Relaxed structures from a DFT study of the reaction O-H* + O-Hf(NMe2)3* → (O)2Hf(NMe2)2* + HNMe2 (later ligand exchange; following O-H* + Hf(NMe2)4 → O-Hf(NMe2)3* + HNMe2; the grafted Hf is bonded to one O and one OH of the surface) on amorphous InGaZnO4 with 6.9 OH per nm²

They can include metastable forms and reference structures, such as a clean host or a free molecule. Learned potentials proposed many of the starting structures, and made any amorphous part.

A slab (C4Ga12H24HfIn12N2O55Zn12), relaxed in r2SCAN+rVV10 with the first 49 atoms held:
122
Lattice="10.829 0 0 0.3179 10.7511 0 0 0 27.5" pbc="T T F"
H 6.159 1.301 6.038
H 9.985 6.903 6
O 6.706 1.677 6.732
H 1.831 8.44 6.737
O 10.09 6.826 6.95
O 8.868 9.608 7.05
H 6.772 5.285 7.134
O 2.513 8.651 7.381
H 3.297 10.146 7.561
Zn 3.717 7.121 7.902
Zn 6.086 3.032 8.03
O 6.423 4.947 7.963
O 2.601 5.678 8.016
In 7.698 0.346 8.124
Zn 0.766 6.134 8.088
Ga 9.493 8.29 8.071
O 3.888 10.652 8.162
O 5.386 7.717 8.442
O 4.489 2.702 9.114
O 0.259 7.92 9.051
O 1.716 3.176 9.243
Zn 1.709 9.127 9.236
Ga 4.83 9.322 9.173
O 7.258 2.042 9.269
In 2.622 1.39 9.402
H 9.552 5.044 9.396
O 10.501 5.272 9.447
O 6.345 10.305 9.376
O 8.415 7.617 9.45
In 3.377 4.463 9.578
In 6.727 6.307 9.645
O 9.246 10.389 9.787
O 0.994 0.127 9.881
O 3.435 8.629 10.243
In 5.629 1.426 10.6
O 8.09 4.944 10.619
O 4.987 5.459 10.582
Ga 10.218 0.599 10.681
O 9.913 2.411 10.734
Zn 8.079 2.971 10.749
In 10.23 7.105 10.838
In 7.68 9.351 10.783
In 0.573 3.853 10.89
O 3.678 0.929 11.12
O 2.184 5.177 11.183
Zn 4.381 7.154 11.381
O 6.287 7.765 11.385
O 6.467 2.804 11.964
Zn 2.419 8.977 11.968
O 0.567 8.506 11.879
O 6.576 0.076 11.96
O 1.546 2.365 12.122
O 10.394 5.529 12.21
Zn 5.664 4.578 12.302
Ga 8.672 4.973 12.436
O 8.774 8.32 12.428
O 9.969 0.346 12.52
Ga 2.898 1.184 12.864
O 3.305 7.31 12.906
Ga 7.13 7.547 13.093
Ga 10.279 9.339 13.082
O 8.904 3.295 13.212
O 7.178 5.715 13.216
In 2.302 5.426 13.276
O 3.06 10.1 13.327
In 10.758 2.174 13.437
In 6.555 1.279 13.574
O 4.256 4.597 13.681
O 4.46 1.638 13.864
Zn 4.111 8.608 14.15
O 6.016 8.494 14.207
O 1.635 1.326 14.456
O 0.959 4.065 14.531
Ga 4.713 3.212 14.772
O 1.268 6.603 14.778
O 10.844 9.622 14.816
O 7.557 0.032 14.914
O 6.593 2.935 15.031
Ga 8.398 3.341 15.015
H 1.809 7.312 15.197
Zn 1.929 10.284 15.202
O 8.405 7.885 15.36
O 9.771 2.131 15.459
Ga 7.121 9.231 15.505
O 9.091 4.92 15.592
Zn 9.292 0.319 15.724
Ga 0.194 5.351 15.739
O 2.895 8.643 15.705
In 1.451 2.544 16.096
Zn 10.298 8.413 16.2
O 3.588 3.103 16.268
Ga 8.493 6.413 16.497
H 3.322 8.521 16.574
H 4.562 5.809 16.792
H 2.834 6.192 16.817
H 3.703 3.809 16.913
O 10.314 6.684 16.944
O 1.366 0.656 17.015
O 6.362 9.322 17.131
O 0.918 4.263 17.189
O 9.889 10.007 17.337
C 3.728 6.093 17.446
H 0.607 0.401 17.556
O 7.16 6.368 17.69
H 9.141 9.93 17.937
H 0.42 4.308 18.009
H 3.527 5.263 18.15
N 4.038 7.318 18.154
Hf 6.042 7.828 18.302
H 2.014 7.891 18.432
C 2.938 7.728 19.009
H 3.18 8.661 19.523
H 2.707 6.97 19.774
H 5.742 10.359 19.836
N 6.523 8.437 20.178
C 6.238 9.786 20.625
H 7.437 6.656 20.808
H 7.158 10.327 20.896
C 7.222 7.661 21.18
H 8.18 8.125 21.458
H 5.583 9.793 21.507
H 6.629 7.559 22.101

A slab (C4Ga12H24HfIn12N2O55Zn12), relaxed in r2SCAN+rVV10 with the first 49 atoms held:
122
Lattice="10.829 0 0 0.3179 10.7511 0 0 0 27.5" pbc="T T F"
H 6.159 1.301 6.038
H 9.985 6.903 6
O 6.706 1.677 6.732
H 1.832 8.44 6.737
O 10.09 6.826 6.95
O 8.868 9.608 7.05
H 6.772 5.285 7.134
O 2.513 8.651 7.381
H 3.297 10.146 7.561
Zn 3.717 7.121 7.902
Zn 6.086 3.032 8.03
O 6.423 4.947 7.963
O 2.601 5.678 8.016
In 7.698 0.346 8.124
Zn 0.766 6.134 8.088
Ga 9.493 8.29 8.071
O 3.888 10.652 8.162
O 5.386 7.717 8.442
O 4.489 2.702 9.114
O 0.259 7.92 9.051
O 1.716 3.176 9.243
Zn 1.709 9.127 9.236
Ga 4.83 9.322 9.173
O 7.258 2.042 9.269
In 2.622 1.39 9.402
H 9.552 5.044 9.396
O 10.501 5.272 9.447
O 8.415 7.617 9.45
O 6.345 10.305 9.376
In 3.377 4.463 9.578
In 6.727 6.307 9.645
O 9.246 10.39 9.787
O 0.994 0.127 9.881
O 3.435 8.628 10.243
In 5.629 1.426 10.6
O 8.09 4.944 10.619
O 4.987 5.459 10.582
Ga 10.218 0.599 10.681
O 9.913 2.411 10.734
Zn 8.079 2.971 10.749
In 10.23 7.105 10.838
In 7.68 9.351 10.783
In 0.573 3.853 10.89
O 3.678 0.929 11.12
O 2.184 5.177 11.183
Zn 4.381 7.154 11.381
O 6.286 7.765 11.385
O 6.467 2.804 11.964
Zn 2.419 8.978 11.968
O 0.575 8.494 11.883
O 6.577 0.075 11.966
O 1.543 2.378 12.145
O 10.404 5.536 12.215
Zn 5.68 4.58 12.277
Ga 8.683 4.969 12.437
O 8.791 8.324 12.43
O 9.985 0.34 12.527
Ga 2.894 1.199 12.868
O 3.29 7.308 12.902
Ga 7.149 7.546 13.078
Ga 10.316 9.337 13.104
O 8.918 3.292 13.2
O 7.188 5.714 13.213
In 2.255 5.446 13.281
O 3.041 10.12 13.311
In 10.772 2.16 13.479
In 6.56 1.277 13.582
O 4.258 4.615 13.635
O 4.46 1.643 13.872
Zn 4.104 8.661 14.082
O 6.013 8.472 14.17
O 1.664 1.322 14.492
O 0.943 4.094 14.542
Ga 4.721 3.23 14.751
O 1.253 6.639 14.835
O 10.897 9.621 14.842
O 7.533 0.053 14.975
O 6.593 2.946 15.007
Ga 8.397 3.347 15
H 4.484 5.795 15.077
H 1.863 7.254 15.29
Zn 2.045 10.258 15.297
O 8.39 7.945 15.384
O 9.749 2.132 15.455
Ga 7.068 9.249 15.513
O 9.038 4.951 15.569
Zn 9.312 0.31 15.727
Ga 10.974 5.368 15.767
O 3.195 8.717 15.832
O 4.347 6.031 16.013
In 1.566 2.597 16.102
Zn 10.293 8.407 16.211
O 3.619 3.338 16.254
H 3.648 4.292 16.487
Ga 8.383 6.445 16.471
O 5.99 9.163 16.94
O 1.468 0.714 17.041
O 10.213 6.681 16.968
Hf 4.606 7.79 16.95
H 6.243 4.466 17.066
O 0.899 4.284 17.185
O 9.957 10.022 17.345
H 0.716 0.469 17.595
N 6.888 6.391 17.656
H 0.456 4.326 18.036
C 6.498 5.01 17.975
H 9.268 9.975 18.014
H 2.547 6.07 18.192
H 7.289 4.458 18.505
H 5.611 5.016 18.621
H 7.513 8.12 18.692
N 3.803 7.648 18.796
C 7.277 7.076 18.905
C 2.708 6.732 19.048
H 1.762 7.267 19.228
H 8.136 6.604 19.401
H 6.433 7.063 19.602
H 4.828 9.265 19.651
H 2.905 6.099 19.926
C 4.026 8.564 19.894
H 3.122 9.15 20.116
H 4.305 8.03 20.815

A slab (C4Ga12H24HfIn12N2O55Zn12), relaxed in r2SCAN+rVV10 with the first 49 atoms held:
122
Lattice="10.829 0 0 0.3179 10.7511 0 0 0 27.5" pbc="T T F"
H 6.159 1.301 6.038
H 9.985 6.903 6
O 6.706 1.677 6.732
H 1.832 8.44 6.737
O 10.09 6.826 6.95
O 8.868 9.608 7.05
H 6.772 5.285 7.134
O 2.513 8.651 7.381
H 3.297 10.146 7.561
Zn 3.717 7.121 7.902
Zn 6.086 3.032 8.03
O 6.423 4.947 7.963
O 2.601 5.678 8.016
In 7.698 0.346 8.124
Zn 0.766 6.134 8.088
Ga 9.493 8.29 8.071
O 3.888 10.652 8.162
O 5.386 7.717 8.442
O 4.489 2.702 9.114
O 0.259 7.92 9.051
O 1.716 3.176 9.243
Zn 1.709 9.127 9.236
Ga 4.83 9.322 9.173
O 7.258 2.042 9.269
In 2.622 1.39 9.402
H 9.552 5.044 9.396
O 10.501 5.272 9.447
O 8.415 7.617 9.45
O 6.345 10.305 9.376
In 3.377 4.463 9.578
In 6.727 6.307 9.645
O 9.246 10.39 9.787
O 0.994 0.127 9.881
O 3.435 8.628 10.243
In 5.629 1.426 10.6
O 8.09 4.944 10.619
O 4.987 5.459 10.582
Ga 10.218 0.599 10.681
O 9.913 2.411 10.734
Zn 8.079 2.971 10.749
In 10.23 7.105 10.838
In 7.68 9.351 10.783
In 0.573 3.853 10.89
O 3.678 0.929 11.12
O 2.184 5.177 11.183
Zn 4.381 7.154 11.381
O 6.286 7.765 11.385
O 6.467 2.804 11.964
Zn 2.419 8.978 11.968
O 0.575 8.494 11.884
O 6.577 0.075 11.967
O 1.544 2.378 12.145
O 10.404 5.535 12.215
Zn 5.68 4.58 12.277
Ga 8.683 4.968 12.437
O 8.791 8.325 12.429
O 9.986 0.34 12.528
Ga 2.894 1.199 12.868
O 3.291 7.307 12.902
Ga 7.15 7.546 13.079
Ga 10.317 9.337 13.104
O 8.917 3.291 13.202
O 7.188 5.714 13.213
In 2.255 5.445 13.281
O 3.041 10.12 13.311
In 10.773 2.161 13.477
In 6.56 1.278 13.58
O 4.257 4.613 13.635
O 4.46 1.643 13.871
Zn 4.105 8.66 14.081
O 6.014 8.473 14.17
O 1.663 1.323 14.492
O 0.94 4.095 14.542
Ga 4.719 3.229 14.752
O 1.253 6.639 14.836
O 10.899 9.62 14.842
O 7.54 0.054 14.969
O 6.592 2.946 15.008
Ga 8.397 3.345 15.001
H 4.487 5.797 15.075
H 1.866 7.249 15.294
Zn 2.05 10.257 15.295
O 8.391 7.943 15.376
O 9.752 2.133 15.457
Ga 7.073 9.252 15.508
O 9.034 4.951 15.569
Zn 9.318 0.31 15.726
Ga 10.972 5.368 15.767
O 3.204 8.719 15.833
O 4.348 6.033 16.01
In 1.561 2.597 16.101
Zn 10.296 8.405 16.209
O 3.615 3.338 16.253
H 3.643 4.291 16.487
Ga 8.379 6.446 16.466
Hf 4.617 7.792 16.948
O 6.002 9.166 16.94
O 1.467 0.713 17.037
O 10.209 6.681 16.967
H 6.237 4.472 17.062
O 0.897 4.286 17.185
O 9.952 10.018 17.344
H 0.724 0.464 17.601
N 6.883 6.396 17.653
H 0.453 4.328 18.035
C 6.493 5.013 17.971
H 9.258 9.97 18.008
H 2.465 6.184 18.108
H 7.286 4.462 18.499
H 5.607 5.018 18.618
H 7.505 8.124 18.693
N 3.802 7.661 18.79
C 7.28 7.077 18.902
C 2.636 6.821 18.981
H 1.723 7.417 19.134
H 8.15 6.609 19.384
H 6.446 7.051 19.611
H 4.894 9.196 19.707
H 2.753 6.16 19.853
C 4.048 8.537 19.914
H 3.175 9.169 20.129
H 4.274 7.967 20.828
